Relaxed crystal structures

SrZrO3 (R3m), relaxed in r2SCAN+rVV10:
{"group": "R3m", "cell": {"a": 5.845, "c": 7.197}, "sites": [["Sr", "3a", 0, 0, 0], ["Zr", "3a", 0, 0, 0.5179], ["O", "9b", 0.1702, 0.8298, 0.3651]]}
